Relaxed structures from a DFT study of one Nb atom on free-standing monolayer 1H-MoSe2 with two neighbouring empty Se columns

They can include metastable forms and reference structures, such as a clean host or a free molecule. Learned potentials proposed many of the starting structures, and made any amorphous part.

A slab (Mo27NbSe50, net moment 3 μB), relaxed in r2SCAN+rVV10:
78
Lattice="14.8664 8.5831 0 -14.8664 8.5831 0 0 0 17" pbc="T T F"
Se -2.399 4.453 6.6
Se -9.073 10.039 6.627
Se 0.813 4.162 6.696
Se -5.751 4.33 6.685
Se 7.486 4.343 6.716
Se 4.166 4.35 6.651
Se 2.535 7.121 6.744
Se -10.902 7.242 6.678
Se -7.477 7.21 6.715
Se -4.114 7.22 6.684
Se -0.754 7.199 6.706
Se 5.871 7.213 6.719
Se 9.239 7.208 6.736
Se -14.037 9.052 6.675
Se 0.903 10.04 6.715
Se 4.186 10.045 6.716
Se 10.939 10.028 6.68
Se -5.742 10.066 6.687
Se -2.412 10.056 6.701
Se 7.542 10.067 6.722
Se -4.042 12.919 6.707
Se -0.737 12.932 6.679
Se 5.785 12.917 6.707
Se 2.474 12.969 6.712
Se -2.213 15.782 6.705
Mo 0.231 2.32 8.286
Mo 4.315 2.514 8.329
Mo -2.365 2.641 8.27
Mo -7.42 5.277 8.348
Mo -4.122 5.308 8.328
Mo -9.174 8.202 8.343
Mo -5.772 8.166 8.34
Mo -7.414 10.98 8.341
Mo 2.526 5.161 8.363
Mo -0.776 5.282 8.353
Mo 5.816 5.297 8.361
Mo -12.635 7.727 8.382
Mo -2.434 8.142 8.353
Mo 0.884 8.13 8.372
Mo 4.199 8.133 8.377
Mo 10.954 8.144 8.368
Mo 7.551 8.157 8.37
Mo -4.075 11.004 8.355
Mo -0.752 10.996 8.364
Mo 2.533 11.009 8.372
Mo 5.844 11.007 8.368
Mo 9.225 11.029 8.356
Mo -5.689 13.865 8.365
Mo -2.371 13.858 8.375
Mo 4.139 13.913 8.365
Mo 0.802 13.964 8.357
Mo -0.399 16.198 8.403
Se -5.746 4.346 9.998
Se 7.484 4.323 9.997
Se 2.527 7.114 10.002
Se -7.472 7.218 9.968
Se -4.126 7.214 9.992
Se -0.771 7.191 10.014
Se 5.874 7.201 10.023
Se 9.237 7.205 10.002
Se -9.084 10.044 10.042
Se -2.422 10.048 10.014
Se 0.897 10.041 10.025
Se -5.754 10.057 10.002
Se 4.19 10.052 10.029
Se 7.551 10.076 10.007
Se 11.016 10.05 10.033
Se -4.051 12.903 10.022
Se -0.727 12.926 10.049
Se 5.798 12.928 10.012
Se 2.475 12.98 10.018
Se 0.767 4.072 10.077
Se 4.164 4.315 10.054
Se -2.437 4.427 10.07
Se -10.852 7.249 10.051
Se -2.235 15.768 10.076
Se -14.004 9.051 10.155
Nb -1.1 2.147 10.4

A slab (Mo27NbSe50, net moment 1 μB), relaxed in r2SCAN+rVV10:
78
Lattice="14.8664 8.5831 0 -14.8664 8.5831 0 0 0 17" pbc="T T F"
Se 0.811 0.63 6.706
Se 4.156 4.321 6.702
Se -2.42 4.357 6.725
Se -10.854 7.204 6.747
Se -9.088 10.034 6.726
Se -0.801 12.915 6.684
Se 2.554 12.9 6.72
Se 0.797 4.119 6.787
Se -5.746 4.33 6.788
Se 7.489 4.331 6.783
Se 2.517 7.12 6.769
Se -7.473 7.215 6.816
Se -4.117 7.2 6.773
Se -0.79 7.172 6.757
Se 5.87 7.191 6.767
Se 9.245 7.225 6.805
Se -2.431 10.048 6.768
Se 0.879 10.023 6.751
Se 4.188 10.022 6.762
Se -5.748 10.057 6.775
Se 7.527 10.061 6.781
Se 10.964 10.073 6.8
Se -4.04 12.939 6.784
Se 5.795 12.925 6.799
Se -2.194 15.813 6.796
Mo 0.874 13.781 8.342
Mo 0.108 2.352 8.437
Mo 4.271 2.502 8.407
Mo -2.233 2.583 8.432
Mo 2.529 5.182 8.409
Mo -7.417 5.281 8.443
Mo -4.107 5.303 8.434
Mo -0.793 5.275 8.426
Mo 5.812 5.282 8.416
Mo -12.609 7.918 8.372
Mo -2.44 8.138 8.425
Mo 0.863 8.113 8.41
Mo 4.185 8.112 8.415
Mo -9.192 8.192 8.434
Mo -5.764 8.162 8.437
Mo 7.533 8.153 8.43
Mo 10.961 8.166 8.446
Mo -7.422 10.978 8.426
Mo -4.076 11.013 8.425
Mo -0.758 11.008 8.407
Mo 2.522 10.978 8.405
Mo 5.83 10.994 8.432
Mo 9.188 11.008 8.438
Mo -5.695 13.876 8.43
Mo -2.341 13.891 8.43
Mo 4.113 13.891 8.445
Mo -0.378 16.379 8.495
Se 2.514 7.118 10.05
Se 0.815 4.148 10.06
Se -5.739 4.33 10.09
Se 4.146 4.322 10.115
Se 7.477 4.335 10.064
Se -2.41 4.362 10.135
Se -7.472 7.221 10.064
Se -4.107 7.204 10.091
Se -0.779 7.18 10.079
Se 5.857 7.185 10.072
Se 9.229 7.219 10.066
Se 0.874 10.014 10.057
Se 4.174 10.012 10.071
Se -9.105 10.06 10.116
Se -5.748 10.067 10.085
Se -2.417 10.056 10.072
Se 7.52 10.054 10.087
Se 10.964 10.082 10.078
Se -4.04 12.93 10.072
Se -0.721 12.944 10.103
Se 2.517 12.878 10.144
Se 5.799 12.911 10.083
Se -2.22 15.81 10.133
Se 0.878 0.655 10.239
Se -10.893 7.233 10.175
Nb 1.307 15.273 10.316

A slab (Mo27NbSe50, net moment 1 μB), relaxed in r2SCAN+rVV10:
78
Lattice="14.8664 8.5831 0 -14.8664 8.5831 0 0 0 17" pbc="T T F"
Se 0.693 4.276 6.769
Se -2.473 4.381 6.758
Se -10.849 7.066 6.804
Se -4.172 7.214 6.833
Se -0.851 7.207 6.84
Se -13.227 9.475 6.837
Se 0.833 10.02 6.846
Se -2.472 10.093 6.835
Se 2.496 12.875 6.826
Se -0.674 12.995 6.842
Se 4.005 4.145 6.888
Se -5.79 4.287 6.859
Se 7.427 4.3 6.868
Se 2.466 7.098 6.865
Se 5.808 7.11 6.877
Se -7.509 7.168 6.86
Se 9.239 7.213 6.899
Se 12.774 7.381 6.864
Se -9.29 9.987 6.891
Se 4.152 9.971 6.863
Se 7.495 9.991 6.876
Se -5.829 10.069 6.853
Se 10.862 10.063 6.852
Se 5.799 12.824 6.858
Se -4.016 12.983 6.865
Mo -0.231 16.809 8.382
Mo 3.832 2.231 8.519
Mo -2.419 2.538 8.491
Mo 0.4 2.456 8.454
Mo -7.451 5.241 8.512
Mo 2.381 5.159 8.503
Mo 5.73 5.182 8.511
Mo -4.147 5.296 8.48
Mo -0.875 5.282 8.483
Mo 9.15 5.284 8.508
Mo -12.579 7.624 8.492
Mo -9.213 8.077 8.509
Mo -5.832 8.147 8.495
Mo 0.815 8.112 8.501
Mo 4.135 8.06 8.517
Mo 7.502 8.09 8.527
Mo -2.505 8.174 8.487
Mo 10.966 8.206 8.532
Mo 2.489 10.943 8.507
Mo 5.815 10.927 8.524
Mo -7.524 10.967 8.502
Mo -4.117 11.04 8.493
Mo -0.792 11.026 8.498
Mo 9.15 10.97 8.531
Mo 4.137 13.769 8.514
Mo -2.269 13.969 8.477
Mo 0.998 13.952 8.496
Se 4.005 4.155 10.13
Se 7.432 4.292 10.145
Se -7.498 7.178 10.149
Se -4.166 7.211 10.141
Se -0.862 7.199 10.142
Se 9.235 7.19 10.15
Se -13.109 9.572 10.138
Se -9.277 9.994 10.127
Se -5.82 10.067 10.137
Se -2.474 10.086 10.147
Se -3.999 12.976 10.119
Nb -1.071 1.194 10.179
Se 0.686 4.215 10.189
Se -5.775 4.319 10.155
Se -2.501 4.357 10.171
Se -10.862 7.076 10.21
Se 2.45 7.094 10.151
Se 5.8 7.1 10.161
Se 0.824 10.018 10.157
Se 4.138 9.972 10.169
Se 7.488 9.992 10.183
Se 10.906 10.049 10.242
Se 5.799 12.836 10.179
Se 2.476 12.869 10.176
Se -0.686 12.991 10.153
Se -2.059 15.916 10.158

A slab (Mo27NbSe50, net moment 1 μB), relaxed in r2SCAN+rVV10:
78
Lattice="14.8664 8.5831 0 -14.8664 8.5831 0 0 0 17" pbc="T T F"
Se -2.451 4.38 6.711
Se 0.702 4.195 6.79
Se 4.035 4.172 6.814
Se -5.777 4.294 6.792
Se 7.445 4.301 6.81
Se -10.883 7.071 6.778
Se 2.467 7.082 6.819
Se 5.813 7.111 6.813
Se -7.5 7.169 6.795
Se -4.154 7.205 6.783
Se -0.835 7.181 6.802
Se 9.23 7.2 6.835
Se 12.748 7.374 6.849
Se -9.233 9.991 6.8
Se 0.839 10.014 6.796
Se 4.152 9.965 6.803
Se 7.49 9.992 6.808
Se 10.833 10.042 6.783
Se -5.802 10.064 6.794
Se -2.454 10.084 6.788
Se 5.808 12.826 6.791
Se 2.521 12.865 6.761
Se -4.006 12.973 6.819
Se -0.667 13.009 6.801
Se -13.003 9.594 6.979
Mo 3.907 2.255 8.407
Mo -2.453 2.518 8.415
Mo -7.442 5.241 8.445
Mo -4.134 5.284 8.428
Mo -9.2 8.091 8.439
Mo -5.82 8.141 8.437
Mo -2.491 8.164 8.441
Mo 14.504 8.409 8.414
Mo -7.494 10.966 8.442
Mo -4.104 11.029 8.444
Mo -0.778 11.024 8.45
Mo -2.284 13.957 8.444
Mo 1.08 13.956 8.449
Mo 0.423 2.421 8.54
Mo 2.399 5.146 8.463
Mo 5.75 5.191 8.455
Mo -0.86 5.262 8.459
Mo -12.605 7.544 8.508
Mo 0.824 8.104 8.455
Mo 4.144 8.055 8.46
Mo 7.501 8.087 8.463
Mo 10.923 8.196 8.483
Mo 2.496 10.934 8.453
Mo 5.817 10.927 8.459
Mo 9.142 10.978 8.46
Mo 4.161 13.759 8.463
Mo -5.711 13.863 8.456
Se 4.037 4.151 10.064
Se -5.775 4.323 10.093
Se -2.491 4.329 10.127
Se 2.466 7.09 10.102
Se 5.808 7.103 10.105
Se -7.495 7.18 10.083
Se -4.157 7.2 10.088
Se -0.852 7.194 10.101
Se 9.211 7.181 10.101
Se -9.25 10.001 10.052
Se 0.836 10.015 10.108
Se 4.147 9.968 10.11
Se 7.483 9.994 10.114
Se -5.804 10.056 10.083
Se -2.46 10.079 10.1
Se 5.82 12.83 10.12
Se -7.421 12.872 10.089
Se 2.514 12.861 10.143
Se -4.006 12.96 10.076
Se -0.664 12.997 10.093
Se -2.122 15.912 10.125
Se 0.718 4.238 10.2
Se -10.837 7.072 10.167
Se 10.845 10.05 10.188
Nb -1.282 1.234 10.253
Se -13.557 9.277 10.289

A slab (Mo27NbSe50, net moment 3 μB), relaxed in r2SCAN+rVV10:
78
Lattice="14.8664 8.5831 0 -14.8664 8.5831 0 0 0 17" pbc="T T F"
Se -2.372 4.286 6.726
Se 4.158 4.348 6.73
Se -13.894 9.114 6.678
Se 10.722 9.994 6.729
Se 0.939 4.113 6.805
Se -5.76 4.33 6.79
Se -0.768 7.121 6.797
Se -10.921 7.2 6.764
Se -7.494 7.216 6.791
Se -4.111 7.178 6.78
Se 2.52 7.172 6.777
Se 5.846 7.198 6.778
Se 9.187 7.192 6.812
Se 12.611 7.301 6.787
Se -2.423 10.044 6.782
Se 0.849 10.034 6.789
Se 4.15 10.048 6.779
Se -9.227 10.063 6.786
Se -5.77 10.057 6.776
Se 7.457 10.063 6.791
Se -7.369 12.903 6.783
Se -3.997 12.942 6.806
Se 2.476 12.938 6.764
Se 5.775 12.923 6.785
Se -0.689 12.993 6.786
Mo -2.639 2.412 8.406
Mo 3.961 2.558 8.424
Mo -0.752 5.166 8.424
Mo -7.44 5.294 8.434
Mo -4.07 5.255 8.421
Mo 2.536 5.262 8.435
Mo 5.853 5.294 8.43
Mo -12.774 7.656 8.434
Mo -5.785 8.145 8.426
Mo -2.438 8.116 8.431
Mo 0.871 8.114 8.437
Mo 4.175 8.137 8.437
Mo -9.213 8.153 8.424
Mo 7.494 8.15 8.445
Mo -7.445 10.996 8.426
Mo -4.077 10.997 8.433
Mo -0.777 11.017 8.448
Mo 2.497 10.991 8.442
Mo 5.792 11.011 8.442
Mo 9.115 11.005 8.445
Mo -5.698 13.861 8.441
Mo -2.305 13.942 8.442
Mo 4.101 13.87 8.443
Mo 0.948 13.959 8.45
Mo -0.477 16.578 8.411
Mo 1.627 2.292 8.453
Mo 10.835 8.175 8.481
Nb -1.457 1.011 10.132
Se 0.94 4.138 10.076
Se -2.382 4.254 10.102
Se 4.163 4.342 10.125
Se -5.759 4.357 10.078
Se -0.775 7.113 10.066
Se -10.901 7.22 10.092
Se -7.493 7.227 10.06
Se -4.112 7.173 10.074
Se 2.521 7.17 10.094
Se 5.838 7.188 10.096
Se 9.153 7.174 10.098
Se -2.434 10.034 10.09
Se 0.851 10.024 10.094
Se 4.15 10.043 10.1
Se -9.228 10.067 10.063
Se -5.776 10.052 10.077
Se 7.448 10.063 10.097
Se -7.377 12.893 10.08
Se -4.009 12.925 10.069
Se 2.475 12.924 10.117
Se 5.781 12.928 10.095
Se -0.701 12.976 10.117
Se 10.725 10.02 10.224
Se -2.354 15.804 10.227
Se -13.747 9.187 10.322

A slab (Mo27NbSe50, net moment 3 μB), relaxed in r2SCAN+rVV10:
78
Lattice="14.8664 8.5831 0 -14.8664 8.5831 0 0 0 17" pbc="T T F"
Se -2.458 4.581 6.681
Se 0.671 0.458 6.796
Se 0.857 4.108 6.847
Se 4.129 4.245 6.831
Se 7.467 4.328 6.847
Se 9.152 7.151 6.796
Se -4.164 7.276 6.832
Se -10.923 7.351 6.826
Se -2.458 10.02 6.833
Se 0.908 10.018 6.846
Se 4.203 10.033 6.841
Se -9.166 10.076 6.831
Se -5.802 10.074 6.833
Se -0.792 12.801 6.777
Se -4.078 12.882 6.844
Se 2.491 12.941 6.804
Se -5.749 4.343 6.86
Se 2.539 7.116 6.854
Se -7.494 7.22 6.857
Se -0.755 7.194 6.861
Se 5.852 7.178 6.85
Se 11.044 9.981 6.88
Se 7.558 10.067 6.864
Se 5.748 12.955 6.875
Se -2.187 15.723 6.865
Mo 1.342 2.276 8.5
Mo 4.044 2.368 8.499
Mo -2.566 2.988 8.501
Mo 2.503 5.171 8.499
Mo -7.437 5.304 8.5
Mo -0.807 5.265 8.499
Mo 5.813 5.259 8.5
Mo -4.135 5.407 8.5
Mo 10.772 7.967 8.502
Mo -2.465 8.145 8.499
Mo 0.912 8.125 8.499
Mo 4.194 8.115 8.5
Mo 7.539 8.127 8.501
Mo -9.181 8.198 8.499
Mo -5.821 8.192 8.499
Mo -12.264 8.653 8.5
Nb 13.152 9.241 8.502
Mo -0.789 10.92 8.499
Mo -7.448 11.015 8.499
Mo -4.119 10.982 8.499
Mo 2.553 10.995 8.499
Mo 5.838 11.004 8.5
Mo 9.246 10.996 8.501
Mo 0.778 13.679 8.5
Mo -2.381 13.75 8.5
Mo -5.723 13.856 8.5
Mo 4.039 13.958 8.5
Mo -0.108 15.781 8.501
Se -5.749 4.345 10.14
Se 2.539 7.116 10.144
Se -7.494 7.221 10.142
Se -0.755 7.194 10.136
Se 5.851 7.177 10.15
Se 11.044 9.981 10.123
Se 7.557 10.067 10.137
Se 5.748 12.956 10.125
Se -2.187 15.721 10.138
Se 0.672 0.459 10.206
Se 0.857 4.109 10.152
Se 4.129 4.244 10.167
Se 7.466 4.327 10.152
Se 9.152 7.15 10.206
Se -4.164 7.277 10.166
Se -10.922 7.351 10.173
Se -2.458 10.02 10.165
Se 0.908 10.018 10.152
Se 4.202 10.033 10.158
Se -9.166 10.076 10.167
Se -5.802 10.074 10.165
Se -0.792 12.8 10.222
Se -4.078 12.881 10.156
Se 2.491 12.941 10.195
Se -2.458 4.582 10.319

A slab (Mo27NbSe50, net moment 3 μB), relaxed in r2SCAN+rVV10:
78
Lattice="14.8664 8.5831 0 -14.8664 8.5831 0 0 0 17" pbc="T T F"
Se -2.427 4.574 6.699
Se 0.768 4.249 6.795
Se -7.454 7.181 6.847
Se -4.147 7.247 6.834
Se 9.154 7.152 6.793
Se -0.764 7.275 6.83
Se -10.916 7.379 6.845
Se -9.094 10.011 6.804
Se -2.462 10.027 6.832
Se 0.92 10.029 6.845
Se 4.211 10.032 6.845
Se -5.784 10.051 6.83
Se -0.794 12.778 6.775
Se -4.095 12.87 6.84
Se 2.511 12.949 6.802
Se 0.688 0.529 6.855
Se 4.082 4.155 6.862
Se -5.729 4.314 6.853
Se 7.45 4.312 6.853
Se 2.538 7.108 6.862
Se 5.84 7.151 6.856
Se 11.149 10.004 6.909
Se 7.579 10.057 6.873
Se 5.757 12.954 6.878
Se -2.188 15.658 6.859
Mo 0.179 2.572 8.501
Mo -2.29 2.981 8.5
Mo 2.463 5.162 8.5
Mo 5.783 5.221 8.5
Mo -7.407 5.277 8.5
Mo -4.129 5.366 8.5
Mo -0.795 5.401 8.5
Mo 10.773 7.956 8.502
Mo -9.117 8.149 8.5
Mo 0.902 8.14 8.5
Mo 4.191 8.112 8.5
Mo 7.539 8.111 8.501
Mo -5.797 8.167 8.5
Mo -2.462 8.157 8.5
Mo -12.145 8.829 8.5
Nb 13.192 9.115 8.501
Mo -10.738 10.745 8.5
Mo -0.784 10.913 8.501
Mo -7.413 10.994 8.5
Mo -4.118 10.975 8.5
Mo 2.559 11.006 8.501
Mo 5.851 11 8.501
Mo 9.281 11.004 8.501
Mo -2.393 13.71 8.502
Mo 0.779 13.658 8.501
Mo -5.728 13.856 8.501
Mo 4.041 13.958 8.501
Mo -0.06 15.736 8.502
Se 0.689 0.53 10.146
Se 4.081 4.154 10.138
Se -5.728 4.315 10.147
Se 7.45 4.312 10.147
Se 2.537 7.108 10.137
Se 5.839 7.15 10.144
Se 11.149 10.005 10.093
Se 7.579 10.057 10.129
Se 5.758 12.954 10.123
Se -2.188 15.659 10.144
Se 0.768 4.25 10.205
Se -7.453 7.181 10.153
Se -4.147 7.247 10.165
Se 9.153 7.152 10.209
Se -0.764 7.275 10.17
Se -10.916 7.379 10.155
Se -9.094 10.011 10.195
Se -2.463 10.026 10.168
Se 0.92 10.028 10.156
Se 4.21 10.032 10.156
Se -5.784 10.051 10.17
Se -0.794 12.777 10.228
Se -4.095 12.869 10.162
Se 2.512 12.948 10.2
Se -2.427 4.575 10.301

A slab (Mo27NbSe50, net moment 3 μB), relaxed in r2SCAN+rVV10:
78
Lattice="14.8664 8.5831 0 -14.8664 8.5831 0 0 0 17" pbc="T T F"
Se -13.767 8.962 6.686
Se 10.759 10.068 6.808
Se -0.795 12.887 6.84
Se -2.211 15.822 6.818
Nb -1.429 1.151 6.943
Se 0.807 4.081 6.886
Se 4.108 4.157 6.921
Se -5.784 4.349 6.924
Se -2.455 4.299 6.863
Se 7.474 4.343 6.904
Se -0.779 7.128 6.916
Se 2.509 7.079 6.923
Se -7.389 7.199 6.905
Se -4.096 7.176 6.909
Se 5.811 7.161 6.902
Se 9.169 7.215 6.886
Se -10.754 7.334 6.899
Se -9.019 10.036 6.857
Se -2.43 10.021 6.889
Se 0.877 10.02 6.901
Se -5.726 10.058 6.898
Se 4.126 10.05 6.911
Se 7.432 10.073 6.906
Se -4.068 12.925 6.888
Se 2.435 13.038 6.906
Se 5.746 12.965 6.929
Mo 0.341 2.188 8.476
Mo 9.157 5.309 8.54
Mo 7.485 8.147 8.546
Mo 10.871 8.212 8.494
Mo -12.003 8.795 8.537
Mo -4.066 11.01 8.549
Mo -2.388 13.883 8.528
Mo 0.668 13.928 8.539
Mo -0.188 16.105 8.473
Mo -2.555 2.523 8.615
Mo 2.452 5.112 8.552
Mo -0.806 5.178 8.555
Mo 5.797 5.243 8.555
Mo -7.43 5.306 8.571
Mo -4.107 5.278 8.579
Mo -2.436 8.118 8.558
Mo 0.873 8.095 8.555
Mo 4.156 8.107 8.556
Mo -9.021 8.175 8.563
Mo -5.736 8.152 8.565
Mo -10.654 10.75 8.562
Mo -7.361 11.023 8.559
Mo -0.784 10.962 8.55
Mo 2.48 11.035 8.558
Mo 5.771 11.025 8.561
Mo 9.104 11.018 8.562
Mo 4.082 13.973 8.56
Se -2.159 15.877 10.101
Se 0.775 4.071 10.185
Se 4.1 4.163 10.197
Se -5.778 4.33 10.223
Se 7.486 4.355 10.198
Se -0.772 7.127 10.195
Se 2.506 7.074 10.186
Se -7.392 7.204 10.231
Se -4.092 7.191 10.223
Se 5.821 7.164 10.204
Se 9.215 7.23 10.168
Se -10.782 7.359 10.214
Se -13.877 8.963 10.227
Se -2.43 10.032 10.216
Se 0.87 10.022 10.207
Se 4.124 10.046 10.208
Se 10.775 10.031 10.241
Se -5.717 10.072 10.219
Se 7.441 10.062 10.206
Se -0.814 12.911 10.238
Se -4.05 12.95 10.191
Se 2.421 13.041 10.198
Se 5.738 12.962 10.204
Se -2.427 4.374 10.314
Se -9.02 10.043 10.267

A slab (Mo27NbSe50, net moment 3 μB), relaxed in r2SCAN+rVV10:
78
Lattice="14.8664 8.5831 0 -14.8664 8.5831 0 0 0 17" pbc="T T F"
Se 0.997 0.714 6.681
Se 12.432 7.32 6.831
Se -0.76 13.004 6.807
Se -2.421 4.233 6.935
Se 0.936 4.174 6.918
Se 7.473 4.343 6.927
Se -5.766 4.362 6.934
Se 4.158 4.384 6.868
Se -0.79 7.113 6.927
Se -10.893 7.23 6.883
Se -7.499 7.243 6.937
Se -4.126 7.189 6.915
Se 2.511 7.194 6.922
Se 5.826 7.215 6.928
Se 9.131 7.235 6.944
Se -2.436 10.043 6.907
Se 0.861 10.027 6.928
Se 4.162 10.045 6.934
Se -9.228 10.091 6.929
Se -5.784 10.074 6.913
Se 7.461 10.081 6.933
Se 10.777 10.091 6.907
Se -4.072 12.946 6.911
Se 2.522 12.859 6.876
Se 5.79 12.932 6.923
Mo 0.12 15.527 7.048
Mo 1.634 2.368 8.537
Mo -12.768 7.682 8.47
Mo -2.375 13.944 8.516
Mo -2.484 2.323 8.583
Mo 3.976 2.607 8.566
Mo -0.775 5.171 8.567
Mo -7.442 5.319 8.574
Mo -4.1 5.29 8.581
Mo 2.529 5.286 8.574
Mo 5.84 5.317 8.583
Mo 9.145 5.306 8.574
Mo -2.45 8.121 8.563
Mo 0.849 8.117 8.577
Mo 4.164 8.145 8.591
Mo -9.225 8.178 8.565
Mo -5.79 8.168 8.567
Mo 7.466 8.175 8.594
Mo 10.799 8.221 8.597
Mo -7.451 11.017 8.57
Mo -4.086 11.023 8.556
Mo -0.777 11.029 8.552
Mo 2.507 10.984 8.599
Mo 5.802 11.023 8.589
Mo 9.107 11.03 8.595
Mo 0.991 13.79 8.57
Mo 4.095 13.876 8.559
Nb 13.97 8.531 8.695
Se 0.937 4.132 10.204
Se -2.424 4.242 10.216
Se 7.483 4.333 10.225
Se -5.773 4.377 10.229
Se -0.801 7.11 10.211
Se -10.949 7.212 10.206
Se -4.123 7.205 10.225
Se 2.497 7.184 10.243
Se 9.141 7.219 10.235
Se -7.506 7.251 10.201
Se 0.827 10.039 10.227
Se -9.235 10.084 10.207
Se -5.772 10.078 10.215
Se -2.429 10.056 10.204
Se -4.026 12.954 10.189
Se -0.739 12.98 10.205
Se 5.778 12.957 10.224
Se 1.007 0.623 10.285
Se 4.148 4.368 10.284
Se 5.824 7.205 10.255
Se 12.494 7.264 10.296
Se 4.163 10.048 10.254
Se 7.455 10.083 10.253
Se 10.777 10.085 10.273
Se 2.566 12.911 10.319

A slab (Mo27NbSe50, net moment 3 μB), relaxed in r2SCAN+rVV10:
78
Lattice="14.8664 8.5831 0 -14.8664 8.5831 0 0 0 17" pbc="T T F"
Se 1.211 0.765 6.703
Se 0.71 4.274 6.822
Se -10.808 7.106 6.814
Se -0.726 13.024 6.803
Se -5.771 4.325 6.91
Se 7.441 4.328 6.931
Se -2.481 4.353 6.876
Se 2.477 7.109 6.922
Se 5.811 7.131 6.934
Se -7.483 7.2 6.914
Se -4.156 7.224 6.896
Se -0.843 7.233 6.88
Se 12.614 7.375 6.891
Se 0.865 10.029 6.905
Se 4.17 9.978 6.924
Se 7.503 10.015 6.923
Se -5.808 10.089 6.911
Se -2.459 10.104 6.889
Se 10.907 10.118 6.918
Se 2.54 12.83 6.868
Se 5.825 12.847 6.906
Se -4.053 12.992 6.914
Se 4.041 4.177 6.959
Se 9.214 7.248 6.956
Se -9.245 10.027 6.954
Mo 0.274 15.544 6.953
Mo -12.542 7.685 8.448
Mo 0.237 2.503 8.483
Mo -0.865 5.331 8.537
Mo -2.487 8.19 8.543
Mo -0.769 11.048 8.535
Mo -4.104 11.062 8.548
Mo 4.146 13.797 8.544
Mo -2.319 13.965 8.529
Mo 3.91 2.277 8.601
Mo -2.288 2.541 8.564
Mo 2.405 5.176 8.564
Mo 5.75 5.214 8.576
Mo -7.43 5.271 8.561
Mo -4.144 5.317 8.559
Mo 9.148 5.312 8.571
Mo -9.2 8.11 8.555
Mo 0.82 8.125 8.555
Mo 4.143 8.073 8.577
Mo 7.491 8.119 8.583
Mo -5.81 8.172 8.555
Mo 10.929 8.249 8.599
Mo 5.83 10.948 8.575
Mo -7.493 10.991 8.564
Mo 2.519 10.952 8.581
Mo 9.156 11.005 8.573
Mo 1.029 13.816 8.554
Nb 14.318 8.511 8.699
Se 1.776 1.079 9.994
Se 0.685 4.225 10.223
Se 4.028 4.195 10.208
Se -5.769 4.337 10.218
Se 7.445 4.318 10.213
Se -2.461 4.367 10.238
Se -10.88 7.102 10.22
Se 2.453 7.107 10.211
Se 5.805 7.127 10.228
Se -7.489 7.203 10.199
Se -4.147 7.233 10.209
Se -0.85 7.224 10.209
Se 9.213 7.234 10.215
Se -9.239 10.015 10.202
Se 0.831 10.039 10.21
Se 4.169 9.982 10.233
Se 7.504 10.025 10.236
Se -5.792 10.088 10.202
Se -2.446 10.109 10.193
Se 10.921 10.132 10.236
Se 5.812 12.873 10.213
Se -4.014 12.988 10.185
Se -0.701 12.987 10.197
Se 12.651 7.314 10.267
Se 2.585 12.868 10.297

A slab (Mo27NbSe50, net moment 3 μB), relaxed in r2SCAN+rVV10:
78
Lattice="14.8664 8.5831 0 -14.8664 8.5831 0 0 0 17" pbc="T T F"
Se 0.846 0.509 6.772
Se 0.93 4.113 6.814
Se -2.448 4.332 6.79
Se 4.165 4.283 6.82
Se 2.522 7.13 6.845
Se -7.451 7.23 6.846
Se -4.127 7.19 6.836
Se 5.829 7.179 6.84
Se -10.842 7.314 6.804
Se -2.463 9.991 6.841
Se 4.132 10.032 6.84
Se -9.132 10.08 6.845
Se -5.763 10.07 6.842
Se 7.394 10.061 6.837
Se 10.668 10.057 6.774
Se -0.822 12.834 6.783
Se 2.476 12.928 6.801
Se 7.501 4.348 6.853
Se -5.801 4.351 6.857
Se -0.777 7.076 6.876
Se 9.186 7.221 6.862
Se 0.851 9.99 6.851
Se -4.035 12.944 6.859
Se 5.727 12.97 6.869
Se -2.109 15.94 6.899
Nb -1.201 0.845 8.5
Mo 1.495 2.354 8.5
Mo 4.06 2.441 8.5
Mo -2.743 2.523 8.501
Mo -0.77 5.112 8.501
Mo 2.52 5.21 8.501
Mo -7.455 5.326 8.5
Mo -4.119 5.308 8.501
Mo 5.833 5.28 8.501
Mo 9.171 5.308 8.501
Mo -2.46 8.086 8.501
Mo 0.875 8.077 8.501
Mo 4.166 8.116 8.501
Mo -9.125 8.171 8.5
Mo -5.774 8.161 8.501
Mo 7.47 8.153 8.501
Mo 10.843 8.223 8.501
Mo -12.134 8.592 8.5
Mo -0.818 10.927 8.501
Mo -7.408 11.023 8.501
Mo -4.09 11.002 8.501
Mo 2.494 10.982 8.501
Mo 5.752 11.02 8.501
Mo 9.024 11.003 8.501
Mo 0.78 13.66 8.501
Mo -2.344 13.879 8.501
Mo 4.037 13.95 8.5
Mo 0.036 15.809 8.5
Se 7.501 4.347 10.15
Se -5.801 4.352 10.144
Se -0.777 7.075 10.126
Se 9.186 7.221 10.141
Se -4.035 12.945 10.144
Se 5.727 12.97 10.132
Se -2.109 15.941 10.102
Se 0.846 0.509 10.228
Se 0.93 4.112 10.186
Se -2.447 4.331 10.211
Se 4.165 4.283 10.182
Se 2.522 7.13 10.157
Se -7.451 7.23 10.155
Se -4.127 7.19 10.166
Se 5.829 7.179 10.162
Se -10.842 7.314 10.196
Se -2.463 9.991 10.162
Se 0.851 9.99 10.151
Se 4.132 10.033 10.162
Se -9.133 10.08 10.156
Se -5.763 10.07 10.16
Se 7.394 10.061 10.165
Se 10.668 10.057 10.228
Se -0.822 12.834 10.219
Se 2.477 12.929 10.2
